Relaxed crystal structures

Ti2MoAu2 (I4/mmm), relaxed in r2SCAN:
{"group": "I4/mmm", "cell": {"a": 3.275, "c": 15.331}, "sites": [["Mo", "2a", 0, 0, 0], ["Ti", "4e", 0, 0, 0.4036], ["Au", "4e", 0, 0, 0.1939]]}

TiMo2Sb (P4/nmm), relaxed in r2SCAN:
{"group": "P4/nmm", "origin": 2, "cell": {"a": 3.252, "c": 14.204}, "sites": [["Mo", "2c", 0.25, 0.25, 0.056], ["Mo", "2c", 0.25, 0.25, 0.8381], ["Ti", "2c", 0.25, 0.25, 0.2648], ["Sb", "2c", 0.25, 0.25, 0.6168]]}

TiMo2Sn (P4/nmm), relaxed in r2SCAN:
{"group": "P4/nmm", "origin": 2, "cell": {"a": 3.148, "c": 15.008}, "sites": [["Mo", "2c", 0.25, 0.25, 0.0557], ["Mo", "2c", 0.25, 0.25, 0.8447], ["Ti", "2c", 0.25, 0.25, 0.2611], ["Sn", "2c", 0.25, 0.25, 0.6041]]}

Ti3Co2Au2 (I4/mmm), relaxed in r2SCAN:
{"group": "I4/mmm", "cell": {"a": 3.158, "c": 21.1}, "sites": [["Ti", "2a", 0, 0, 0], ["Co", "4e", 0, 0, 0.4302], ["Ti", "4e", 0, 0, 0.1343], ["Au", "4e", 0, 0, 0.2939]]}

Ti3Co2Au2 (I4/mmm), no spin, relaxed in r2SCAN:
{"group": "I4/mmm", "cell": {"a": 3.149, "c": 20.673}, "sites": [["Ti", "2a", 0, 0, 0], ["Co", "4e", 0, 0, 0.4325], ["Ti", "4e", 0, 0, 0.1314], ["Au", "4e", 0, 0, 0.2944]]}

TiMo2In (P4/nmm), relaxed in r2SCAN:
{"group": "P4/nmm", "origin": 2, "cell": {"a": 3.166, "c": 14.247}, "sites": [["Mo", "2c", 0.25, 0.25, 0.0582], ["Mo", "2c", 0.25, 0.25, 0.8372], ["Ti", "2c", 0.25, 0.25, 0.2741], ["In", "2c", 0.25, 0.25, 0.5953]]}

TiMoSb (I4/mmm), relaxed in r2SCAN:
{"group": "I4/mmm", "cell": {"a": 4.249, "c": 12.983}, "sites": [["Mo", "4c", 0, 0.5, 0], ["Ti", "4e", 0, 0, 0.3733], ["Sb", "4e", 0, 0, 0.1456]]}

TiMoSb (I4/mmm), relaxed in r2SCAN:
{"group": "I4/mmm", "cell": {"a": 4.195, "c": 12.934}, "sites": [["Ti", "4c", 0, 0.5, 0], ["Mo", "4e", 0, 0, 0.3672], ["Sb", "4e", 0, 0, 0.1512]]}

TiMoTe (I4/mmm), relaxed in r2SCAN:
{"group": "I4/mmm", "cell": {"a": 4.302, "c": 12.722}, "sites": [["Mo", "4c", 0, 0.5, 0], ["Ti", "4e", 0, 0, 0.3758], ["Te", "4e", 0, 0, 0.1469]]}

TiMo2Au (P42/mmc), relaxed in r2SCAN:
{"group": "P4_2/mmc", "cell": {"a": 5.03, "c": 5.059}, "sites": [["Au", "2c", 0, 0.5, 0], ["Ti", "2e", 0, 0, 0.25], ["Mo", "4k", 0.2471, 0.5, 0.5]]}

TiMo2Au (P4/mmm), relaxed in r2SCAN:
{"group": "P4/mmm", "cell": {"a": 3.191, "c": 25.272}, "sites": [["Ti", "1a", 0, 0, 0], ["Au", "2h", 0.5, 0.5, 0.0612], ["Au", "2g", 0, 0, 0.1314], ["Ti", "2h", 0.5, 0.5, 0.1911], ["Mo", "2g", 0, 0, 0.2531], ["Mo", "2h", 0.5, 0.5, 0.3125], ["Mo", "2g", 0, 0, 0.3772], ["Mo", "2h", 0.5, 0.5, 0.4358], ["Ti", "1b", 0, 0, 0.5]]}
